Relaxed structures from a DFT study of an O vacancy holding one H in amorphous In-Ga-Zn oxide (In:Ga:Zn = 4:2:3)

They can include metastable forms and reference structures, such as a clean host or a free molecule. Learned potentials proposed many of the starting structures, and made any amorphous part.

A periodic cell (Ga16HIn32O95Zn24, charge -1), relaxed in r2SCAN:
168
Lattice="13.0016 0 0 0 13.0016 0 0 0 13.0016" pbc="T T T"
In 7.36 10.561 0.233
O 7.756 8.549 0.409
O 9.517 6.172 0.556
O 1.356 12.375 0.607
Zn 9.712 4.196 0.702
O 4.361 7.891 0.741
O 12.377 1.646 0.903
O 3.365 2.367 0.891
O 5.851 5.145 0.888
O 11.009 11.825 0.904
Ga 2.215 3.803 1.103
O 2.882 5.466 1.185
Ga 4.025 9.65 1.17
Zn 1.506 6.931 1.423
O 5.529 10.672 1.423
Zn 12.585 12.771 1.393
O 5.862 1.013 1.523
Ga 4.504 6.251 1.514
O 12.547 7.068 1.45
O 10.555 9.293 1.591
In 7.916 1.002 1.958
In 8.871 7.779 2.029
O 8.068 11.668 1.98
Ga 12.58 3.021 2.071
O 8.414 3.25 2.068
O 11.13 4.157 2.152
O 2.692 10.109 2.299
Zn 5.109 12.337 2.257
Zn 2.059 11.904 2.393
Ga 11.932 8.401 2.517
Zn 9.9 11.056 2.482
O 1.248 3.539 2.667
Zn 4.345 1.886 2.812
In 6.838 4.562 2.766
O 3.411 0.165 2.972
O 7.597 6.494 3.019
O 2.24 7.289 3.228
O 4.94 6.001 3.27
O 0.308 12.43 3.277
O 9.367 0.916 3.43
O 0.021 9.554 3.386
O 5.654 3.027 3.538
Zn 11.212 5.668 3.541
O 10.602 7.493 3.483
O 8.648 9.342 3.552
In 9.955 2.914 3.697
Zn 1.993 9.113 3.808
O 12.225 2.46 3.893
In 7.17 10.756 3.862
O 5.777 12.312 4.108
Ga 12.514 11.057 4.302
O 10.703 11.281 4.284
Zn 0.219 0.911 4.531
O 9.755 4.795 4.509
In 3.249 6.053 4.509
In 6.348 7.151 4.539
O 5.942 9.205 4.621
O 12.777 5.789 4.699
In 0.604 3.932 4.75
O 6.824 4.694 5.128
In 9.836 8.623 5.138
O 3.067 10.676 5.122
In 3.685 12.704 5.074
In 9.871 0.002 5.326
O 4.321 1.702 5.337
Ga 5.832 2.981 5.432
O 2.555 4.281 5.354
H 1.508 8.748 5.452
O 8.085 11.775 5.553
O 1.755 0.816 5.821
O 9.974 2.223 5.765
Ga 8.505 5.205 5.75
O 4.656 6.885 5.842
O 8.276 7.103 5.812
Zn 6.554 12.957 5.884
O 0.21 11.158 6.023
O 11.982 0.516 6.06
O 11.71 8.431 6.14
In 4.808 9.755 6.253
O 6.955 1.776 6.359
In 0.084 6.896 6.451
Ga 1.825 10.103 6.481
In 2.99 2.597 6.684
O 12.992 3.318 6.719
O 5.017 11.939 6.721
Ga 11.559 2.205 6.781
O 9.378 9.502 6.982
Ga 0.739 12.741 7.048
O 5.049 3.613 7.131
Zn 5.202 5.57 7.154
O 8.754 4.409 7.364
O 9.316 0.134 7.473
In 8.657 2.269 7.498
O 3.263 9.202 7.535
Zn 8.66 11.253 7.486
In 7.91 8.083 7.675
O 6.206 9.232 7.728
In 11.804 9.783 7.729
O 2.294 11.762 7.735
O 0.839 9.558 8.029
O 12.123 5.892 8.095
In 2.353 7.346 8.172
O 3.633 1.207 8.325
O 6.708 6.333 8.257
Ga 4.293 12.483 8.355
O 10.647 2.309 8.467
O 2.308 3.472 8.468
O 12.892 0.287 8.568
In 0.461 4.389 8.621
O 4.023 6.089 8.666
In 5.545 2.281 8.796
O 10.725 11.117 8.908
In 10.784 0.211 9.088
O 5.969 0.251 9.135
In 8.021 5.072 9.236
Ga 2.285 10.323 9.154
O 7.966 10.715 9.289
O 7.555 2.927 9.383
O 9.017 7.792 9.414
In 10.961 6.746 9.623
O 11.729 8.689 9.579
O 4.123 11.08 9.604
In 5.99 9.994 9.661
Zn 2.633 2.016 9.841
Zn 5.609 6.796 9.819
Ga 3.433 4.785 9.885
O 1.741 5.511 10.045
O 2.234 8.52 10.028
Zn 10.739 3.532 10.066
Zn 7.42 12.448 10.145
O 9.81 5.143 10.153
In 9.724 9.677 10.16
O 4.267 3.148 10.32
O 12.603 3.534 10.282
Zn 0.52 12.796 10.327
O 9.027 0.497 10.409
O 1.381 11.148 10.56
O 5.306 8.408 10.731
In 0.311 8.399 11.04
O 11.74 0.459 11.134
O 7.238 5.949 11.127
O 1.466 1.357 11.192
O 4.441 5.734 11.313
O 12.272 6.52 11.324
In 8.334 2.292 11.381
O 6.387 11.256 11.494
Zn 4.4 11.513 11.616
In 3.529 7.91 11.717
Zn 0.879 5.483 11.777
In 12.669 2.314 11.925
O 10.231 8.351 11.907
O 4.077 0.333 12
O 9.453 10.855 11.99
O 10.156 3.082 12.062
O 6.544 3.18 12.07
Ga 5.987 4.985 12.083
Zn 8.471 7.224 12.098
In 10.084 12.869 12.296
O 1.653 7.332 12.465
O 12.699 9.803 12.467
O 3.325 10.091 12.472
Zn 1.422 10.785 12.479
In 5.131 1.88 12.747
Zn 2.391 0.782 12.83
O 0.78 3.921 12.933
Zn 11.261 6.837 12.946
Ga 10.898 9.93 12.891
O 8.397 0.866 12.967

A periodic cell (Ga16HIn32O95Zn24, charge -1), relaxed in HSE06:
168
Lattice="13.0016 0 0 0 13.0016 0 0 0 13.0016" pbc="T T T"
In 7.333 10.55 0.262
O 7.766 8.56 0.428
O 9.518 6.19 0.576
O 1.363 12.386 0.597
Zn 9.673 4.205 0.71
O 4.346 7.895 0.735
O 12.39 1.674 0.865
O 3.359 2.355 0.928
O 5.864 5.151 0.885
O 11.009 11.853 0.884
Ga 2.221 3.799 1.107
O 2.896 5.457 1.192
Ga 4.004 9.649 1.168
Zn 1.51 6.917 1.419
O 12.552 7.093 1.44
O 5.499 10.677 1.395
Zn 12.589 12.796 1.375
Ga 4.511 6.255 1.497
O 5.9 1.007 1.637
O 10.556 9.309 1.581
In 7.955 0.986 1.958
In 8.866 7.787 2.043
O 8.06 11.645 1.994
Ga 12.56 3.021 2.067
O 8.394 3.256 2.092
O 11.111 4.15 2.153
O 2.685 10.107 2.307
Zn 5.132 12.311 2.309
Zn 2.057 11.909 2.388
Ga 11.923 8.411 2.508
Zn 9.917 11.077 2.462
O 1.212 3.575 2.645
In 6.832 4.577 2.775
O 3.425 0.127 3.01
Zn 4.331 1.862 2.954
O 7.6 6.501 3.034
O 2.234 7.262 3.24
O 4.949 6.034 3.252
O 0.306 12.441 3.26
O 9.381 0.933 3.425
O 0.002 9.555 3.393
Zn 11.207 5.67 3.549
O 10.603 7.497 3.475
O 5.616 3.092 3.561
O 8.662 9.326 3.578
In 9.948 2.925 3.699
Zn 1.971 9.087 3.795
O 12.226 2.464 3.883
In 7.213 10.742 3.921
O 5.787 12.256 4.149
Ga 12.515 11.072 4.288
O 10.715 11.332 4.256
Zn 0.211 0.909 4.533
O 9.768 4.789 4.528
In 3.266 6.025 4.486
In 6.348 7.149 4.547
In 0.582 3.946 4.744
O 12.77 5.798 4.711
O 5.978 9.197 4.679
O 6.844 4.696 5.124
O 3.096 10.669 5.147
In 3.688 12.678 5.105
In 9.83 8.574 5.154
In 9.883 0.017 5.32
O 4.321 1.685 5.293
O 2.545 4.257 5.297
Ga 5.844 3.005 5.437
H 1.501 8.755 5.457
O 8.113 11.804 5.559
O 1.754 0.816 5.819
O 9.95 2.218 5.758
Ga 8.511 5.197 5.759
O 4.657 6.845 5.822
O 8.278 7.086 5.832
Zn 6.562 12.961 5.891
O 0.228 11.176 5.997
O 11.97 0.529 6.051
O 11.694 8.422 6.169
In 4.816 9.768 6.277
O 6.939 1.786 6.377
In 0.082 6.898 6.455
Ga 1.829 10.115 6.476
In 2.995 2.588 6.641
O 12.927 3.351 6.688
O 5.033 11.936 6.745
Ga 11.531 2.211 6.775
O 9.338 9.487 6.952
Ga 0.744 12.739 7.039
O 5.032 3.615 7.103
Zn 5.2 5.577 7.173
O 8.731 4.388 7.364
O 9.323 0.147 7.475
In 8.655 2.263 7.502
O 3.259 9.211 7.537
Zn 8.704 11.251 7.496
In 7.901 8.083 7.679
In 11.814 9.772 7.743
O 2.293 11.767 7.733
O 6.184 9.197 7.758
O 0.837 9.582 8.018
O 12.148 5.909 8.105
In 2.353 7.361 8.152
O 3.664 1.207 8.288
O 6.718 6.321 8.28
O 2.232 3.417 8.379
Ga 4.329 12.495 8.375
O 12.87 0.259 8.55
O 10.636 2.307 8.468
In 0.434 4.366 8.608
O 4.017 6.123 8.669
In 5.542 2.292 8.772
O 10.696 11.111 8.863
In 10.778 0.215 9.08
Ga 2.286 10.33 9.143
O 5.976 0.273 9.155
In 8.028 5.056 9.237
O 7.953 10.704 9.285
O 7.54 2.928 9.386
O 9.035 7.813 9.391
In 10.973 6.76 9.613
O 11.733 8.701 9.588
O 4.137 11.088 9.61
In 5.988 9.985 9.669
Zn 2.636 2.051 9.776
Zn 5.626 6.796 9.841
Ga 3.451 4.833 9.896
O 1.738 5.464 10.015
O 2.22 8.518 10.017
Zn 10.715 3.52 10.122
O 9.827 5.164 10.098
Zn 7.422 12.431 10.145
O 4.255 3.196 10.221
In 9.721 9.678 10.15
O 12.586 3.517 10.281
Zn 0.52 12.79 10.298
O 9.024 0.498 10.414
O 1.386 11.149 10.549
O 5.297 8.412 10.737
In 0.314 8.396 11.038
O 11.742 0.481 11.123
O 7.244 5.917 11.137
O 1.518 1.331 11.152
O 4.452 5.74 11.319
O 12.276 6.532 11.317
In 8.271 2.264 11.381
O 6.407 11.226 11.505
Zn 4.423 11.507 11.631
In 3.522 7.938 11.712
Zn 0.889 5.491 11.751
In 12.766 2.296 11.895
O 10.22 8.351 11.9
O 10.028 3.123 12.046
O 9.499 10.862 11.954
O 4.145 0.317 12.089
O 6.478 3.139 12.073
Ga 5.983 4.96 12.083
Zn 8.471 7.214 12.122
In 10.088 12.874 12.274
O 1.665 7.326 12.448
O 12.699 9.795 12.452
O 3.314 10.089 12.47
Zn 1.413 10.795 12.469
Zn 2.425 0.776 12.813
In 5.155 1.848 12.899
O 0.841 3.908 12.882
Zn 11.26 6.853 12.942
Ga 10.898 9.925 12.873
O 8.391 0.843 12.969

A periodic cell (Ga16HIn32O95Zn24, charge +1), relaxed in r2SCAN:
168
Lattice="13.0016 0 0 0 13.0016 0 0 0 13.0016" pbc="T T T"
O 7.798 8.615 0.315
In 7.408 10.642 0.256
O 9.54 6.229 0.527
Zn 9.715 4.2 0.629
O 1.34 12.504 0.635
O 12.256 1.665 0.807
O 3.335 2.414 0.812
O 4.378 7.914 0.785
O 5.893 5.184 0.923
O 10.988 11.87 0.946
Ga 2.255 3.856 1.079
O 2.909 5.524 1.187
Ga 4.072 9.692 1.153
Zn 1.489 6.922 1.434
O 12.534 7.09 1.394
Zn 12.559 12.838 1.443
O 5.566 10.716 1.455
Ga 4.539 6.267 1.583
O 10.566 9.317 1.601
O 5.847 1.094 1.657
O 8.481 3.187 1.93
In 7.934 1.026 1.966
Ga 12.569 3.043 1.96
In 8.83 7.819 1.969
O 8.049 11.743 2.011
O 11.098 4.162 2.1
O 2.704 10.217 2.221
Zn 5.04 12.386 2.218
Zn 1.99 11.992 2.412
Ga 11.912 8.362 2.512
Zn 9.856 11.071 2.494
O 1.248 3.54 2.602
In 7.068 4.548 2.693
O 7.509 6.55 2.947
O 3.384 0.168 3.011
Zn 4.49 1.843 3.157
O 1.936 7.307 3.332
O 0.215 12.331 3.316
Zn 10.891 5.603 3.444
O 4.779 6.186 3.374
O 8.529 9.382 3.445
O 9.292 0.915 3.539
O 10.536 7.481 3.461
O 12.993 9.41 3.538
O 5.883 3.109 3.641
O 12.216 2.33 3.707
In 10.073 2.833 3.73
Zn 2.024 9.176 3.669
In 7.069 10.819 3.849
O 5.665 12.38 4.122
O 9.26 4.699 4.239
Ga 12.438 10.967 4.338
O 10.613 11.141 4.328
In 6.293 7.216 4.493
Zn 0.282 0.879 4.62
In 0.669 3.872 4.585
O 5.914 9.272 4.642
O 12.345 5.417 4.742
In 3.146 6.357 4.686
In 9.695 8.725 5.033
In 3.629 12.529 5.078
O 4.16 1.814 5.227
O 2.909 10.229 5.174
O 6.542 5.014 5.424
In 9.889 12.968 5.359
Ga 5.78 3.138 5.506
O 2.386 4.625 5.522
O 7.984 11.868 5.522
O 1.727 0.001 5.742
Ga 8.366 5.284 5.727
Zn 6.484 0.082 5.816
O 10.263 2.25 5.822
O 8.249 7.194 5.777
O 4.633 7.195 5.942
O 11.966 0.272 6.072
O 0.667 2.425 6.095
In 12.812 6.834 6.091
O 12.922 10.649 6.152
O 11.301 8.151 6.285
In 4.726 9.436 6.343
O 1.557 7.894 6.375
O 6.879 1.884 6.458
Ga 1.784 9.795 6.594
In 2.875 2.693 6.658
O 4.919 11.878 6.695
Ga 11.874 2.107 6.885
O 9.321 9.703 6.895
Ga 0.52 12.426 7.041
O 4.912 3.68 7.13
Zn 5.301 5.673 7.074
O 8.748 4.427 7.261
In 8.797 2.312 7.433
Zn 8.411 11.358 7.438
O 9.291 0.143 7.463
H 12.254 3.781 7.485
In 11.457 9.782 7.584
In 7.974 8.146 7.667
O 3.225 9.192 7.842
O 6.25 9.27 7.768
O 1.589 11.114 7.919
O 0.093 6.338 8.132
O 3.672 1.152 8.235
O 6.783 6.397 8.301
In 2.233 7.255 8.419
Ga 4.616 12.588 8.371
O 12.887 0.378 8.501
O 10.704 2.252 8.524
O 2.307 3.44 8.524
O 3.995 6.083 8.571
In 5.656 2.375 8.672
In 0.505 4.362 8.729
O 10.812 11.122 9.038
In 10.758 0.208 9.112
O 6.158 0.353 9.083
In 8.159 5.12 9.203
O 7.642 3.006 9.346
O 9.26 7.957 9.29
O 12.163 8.762 9.31
O 7.951 10.775 9.289
In 11.228 6.928 9.444
Ga 2.517 10.353 9.363
O 10.14 5.255 9.592
O 4.227 11.221 9.599
In 6.015 9.992 9.712
Zn 2.788 1.946 9.817
Ga 3.531 4.753 9.841
Zn 5.591 6.809 9.764
Zn 10.771 3.539 10.069
O 1.878 5.557 10.092
O 2.14 8.601 10.09
O 4.375 3.141 10.221
In 9.673 9.816 10.23
Zn 7.46 12.47 10.241
Zn 0.55 12.817 10.245
O 9.053 0.514 10.442
O 12.626 3.752 10.468
O 5.229 8.406 10.688
O 1.551 11.285 10.654
O 11.78 0.491 11.118
O 1.541 1.365 11.128
O 7.434 5.93 11.134
O 4.575 5.748 11.249
In 0.301 8.505 11.169
In 8.27 2.301 11.347
O 12.299 6.618 11.274
O 6.408 11.269 11.505
Zn 0.828 5.468 11.742
Zn 4.442 11.585 11.682
In 3.537 7.88 11.781
O 10.356 8.489 11.832
In 12.792 2.295 11.887
O 10.017 3.254 11.912
O 4.164 0.399 12.038
O 6.545 3.224 12.094
Ga 6.102 5.046 12.099
Zn 8.55 7.288 12.065
O 9.43 10.948 12.057
In 10.128 12.971 12.331
O 1.657 7.356 12.491
O 12.736 9.953 12.522
O 3.382 10.117 12.453
Zn 1.487 10.898 12.552
Zn 2.441 0.843 12.817
In 5.156 1.962 12.874
Zn 11.273 6.868 12.901
Ga 10.928 10.044 12.938
O 8.374 0.881 12.96
O 0.761 3.952 12.978

A periodic cell (Ga16HIn32O95Zn24, charge +1), relaxed in HSE06:
168
Lattice="13.0016 0 0 0 13.0016 0 0 0 13.0016" pbc="T T T"
In 5.158 1.85 0.033
O 7.848 8.585 0.293
In 7.444 10.632 0.263
O 9.481 6.252 0.453
Zn 9.656 4.196 0.665
O 1.388 12.572 0.657
O 12.295 1.742 0.772
O 3.323 2.43 0.804
O 5.832 5.215 0.839
O 4.368 7.948 0.768
O 11.04 11.943 0.914
Ga 2.232 3.877 0.972
Ga 4.108 9.72 1.174
O 2.88 5.534 1.255
O 12.51 7.151 1.345
Zn 1.452 6.931 1.416
O 5.616 10.715 1.445
Zn 12.609 12.912 1.423
Ga 4.502 6.303 1.54
O 10.599 9.392 1.584
O 5.866 1.047 1.789
In 7.946 1.046 2.001
Ga 12.456 3.016 2.048
O 8.392 3.248 2.015
In 8.899 7.836 1.966
O 8.079 11.723 2.028
O 11.042 4.19 2.083
O 2.809 10.315 2.278
Zn 5.032 12.323 2.31
O 1.14 3.633 2.442
Zn 1.995 12.056 2.435
Ga 11.933 8.418 2.491
Zn 9.909 11.137 2.467
In 6.909 4.603 2.645
O 7.614 6.515 2.946
O 3.399 0.178 3.1
Zn 4.51 1.809 3.27
O 4.932 6.189 3.3
O 2.08 7.382 3.269
O 0.215 12.393 3.321
O 10.568 7.503 3.41
O 9.312 0.944 3.516
Zn 11.016 5.628 3.454
O 8.532 9.331 3.469
O 0.014 9.48 3.499
O 5.793 3.191 3.656
Zn 2.036 9.235 3.654
O 12.152 2.401 3.781
In 10.031 2.869 3.799
In 7.128 10.813 3.869
O 5.657 12.283 4.171
Ga 12.451 11.015 4.348
O 10.629 11.219 4.293
O 9.522 4.754 4.428
In 0.853 3.957 4.48
In 6.412 7.252 4.471
Zn 0.385 0.908 4.646
O 12.589 5.535 4.609
In 3.284 6.391 4.57
O 5.96 9.272 4.638
In 9.71 8.694 5.029
In 3.625 12.557 5.154
O 4.344 1.713 5.312
O 2.884 10.085 5.251
In 9.866 12.968 5.349
O 6.647 4.987 5.419
Ga 5.88 3.146 5.518
O 2.539 4.751 5.475
O 7.995 11.883 5.532
O 1.294 2.344 5.583
Zn 6.453 0.066 5.822
Ga 8.45 5.277 5.786
O 8.285 7.187 5.812
O 1.698 12.736 5.782
O 10.074 2.152 5.858
O 4.712 7.205 5.884
O 11.98 0.355 6.062
In 12.728 6.771 6.184
O 11.343 8.208 6.184
O 12.84 10.66 6.17
In 4.75 9.438 6.319
O 6.915 1.862 6.455
In 3.025 2.805 6.583
O 1.392 7.865 6.726
Ga 1.748 9.754 6.67
O 4.913 11.873 6.726
O 9.34 9.678 6.89
Ga 11.615 1.995 6.957
Zn 5.372 5.711 7.038
H 12.625 3.204 7.101
O 4.982 3.704 7.124
Ga 0.449 12.354 7.069
O 8.754 4.391 7.332
Zn 8.436 11.316 7.447
O 9.336 0.068 7.505
In 8.704 2.252 7.516
In 11.46 9.71 7.631
In 7.998 8.162 7.691
O 6.274 9.28 7.75
O 12.274 5.791 7.933
O 3.3 9.257 7.867
O 1.427 10.987 8.019
O 3.711 1.178 8.252
O 6.811 6.434 8.302
Ga 4.643 12.604 8.389
O 12.793 0.3 8.514
O 2.28 3.483 8.456
In 2.442 7.406 8.504
O 10.569 2.224 8.584
O 4.083 6.109 8.556
In 5.605 2.376 8.707
In 0.451 4.325 8.676
O 6.179 0.369 9.084
O 12.301 8.529 9.146
O 10.855 11.032 9.132
In 10.715 0.139 9.182
In 8.066 5.072 9.201
O 9.292 7.995 9.304
O 7.947 10.736 9.312
O 7.563 2.981 9.388
In 11.132 6.816 9.446
Ga 2.509 10.429 9.418
O 4.26 11.233 9.599
Ga 3.43 4.796 9.724
In 6 9.963 9.693
Zn 2.769 1.985 9.776
O 1.762 5.714 9.798
Zn 5.594 6.766 9.818
O 9.896 5.29 9.966
Zn 10.641 3.559 10.127
O 4.326 3.239 10.157
O 2.117 8.712 10.155
O 12.52 3.611 10.296
In 9.641 9.809 10.32
Zn 7.439 12.429 10.251
Zn 0.514 12.85 10.259
O 9.005 0.505 10.486
O 5.197 8.393 10.676
O 1.706 11.481 10.701
O 11.745 0.509 11.146
O 1.531 1.407 11.083
O 7.103 5.826 11.089
In 0.144 8.54 11.144
O 12.271 6.57 11.236
O 4.31 5.732 11.262
In 8.186 2.283 11.382
O 6.419 11.217 11.511
Zn 0.927 5.626 11.654
Zn 4.469 11.59 11.67
In 3.49 7.979 11.793
O 10.776 8.711 11.757
In 12.816 2.352 11.852
O 9.922 3.193 11.98
Ga 5.782 4.879 12.025
O 4.187 0.388 12.066
O 6.409 3.13 12.103
O 9.409 10.963 12.128
In 10.086 0.007 12.347
Zn 8.079 6.979 12.265
O 1.628 7.367 12.446
O 3.422 10.136 12.481
O 12.898 10.031 12.563
Zn 1.575 10.964 12.565
O 0.971 3.994 12.652
Zn 2.44 0.888 12.751
Zn 11.208 6.939 12.827
O 8.325 0.885 13
Ga 11.076 10.164 12.958
